Relaxed structures from a DFT study of these cases:
- the sublimation Ta4F20(s) → Ta4F20(g); molecular crystal, 1 formula unit per primitive cell
- the sublimation 1/4 Ta4F20(s) → TaF5(g); molecular crystal, 1 formula unit per primitive cell
- gaseous Ta4F20 in the saturated vapor over solid Ta4F20; molecular crystal, 1 formula unit per primitive cell
- gaseous TaF5 in the saturated vapor over solid Ta4F20; molecular crystal, 1 formula unit per primitive cell
- gaseous TaF5, the monomer of Ta4F20; 1 formula unit per primitive cell

They can include metastable forms, forms that only their symmetry keeps from distorting, and reference structures, such as a clean host or a free molecule. Many lattices were held, and may come from another functional.

The crystal (Ta4F20), relaxed in rev-vdW-DF2 with the lattice free:
{"group": "C2/m", "cell": {"a": 9.604, "b": 14.474, "c": 5.04, "beta": 97.47}, "sites": [["F", "4i", 0.1293, 0, 0.9303], ["F", "4i", 0.1564, 0.5, 0.396], ["F", "8j", 0.1102, 0.1856, 0.8341], ["F", "8j", 0.1204, 0.2878, 0.3744], ["F", "8j", 0.1216, 0.0952, 0.3794], ["F", "8j", 0.1317, 0.4034, 0.8568], ["Ta", "4h", 0, 0.2028, 0.5], ["Ta", "4i", 0.2404, 0.5, 0.7571]]}

A free molecule (20 F and 4 Ta atoms), relaxed in rev-vdW-DF2:
24
pbc="F F F"
F -0.678 -1.97 2.39
F -3.364 -2.239 1.693
F -2.586 -0.292 3.537
F -3.076 0.415 0.881
F -2.263 -3.245 -1.888
F -0.253 -2.454 -3.651
F 0.379 -3.045 -0.999
F -1.916 -0.546 -2.487
F 2.307 3.194 1.948
F 0.29 2.378 3.684
F -0.337 3.084 1.063
F 1.912 0.48 2.439
F 0.647 1.989 -2.398
F 2.562 0.319 -3.555
F 3.34 2.267 -1.726
F 3.062 -0.382 -0.897
F -1.395 -1.364 -0.052
F -0.621 0.577 1.778
F 0.607 -0.561 -1.794
F 1.383 1.396 0.038
Ta -2.109 -0.88 1.843
Ta -0.873 -2.019 -1.958
Ta 0.895 1.992 1.974
Ta 2.087 0.906 -1.861

A free molecule (20 F and 4 Ta atoms), relaxed in rev-vdW-DF2:
24
pbc="F F F"
F -0.363 -1.757 1.954
F -3.076 -2.386 1.734
F -2.243 -0.494 3.59
F -3.295 0.339 1.134
F -2.456 -3.01 -2.106
F -0.059 -2.702 -3.496
F -0.028 -3.15 -0.749
F -1.564 -0.466 -2.796
F 2.456 3.01 2.106
F 0.059 2.702 3.496
F 0.028 3.15 0.749
F 1.564 0.466 2.796
F 0.363 1.757 -1.954
F 2.243 0.494 -3.59
F 3.076 2.386 -1.734
F 3.295 -0.339 -1.134
F -1.612 -1.114 -0.249
F -0.767 0.804 1.633
F 0.767 -0.804 -1.633
F 1.612 1.114 0.249
Ta -2.011 -0.867 1.787
Ta -0.891 -2.023 -1.984
Ta 0.891 2.023 1.984
Ta 2.011 0.867 -1.787
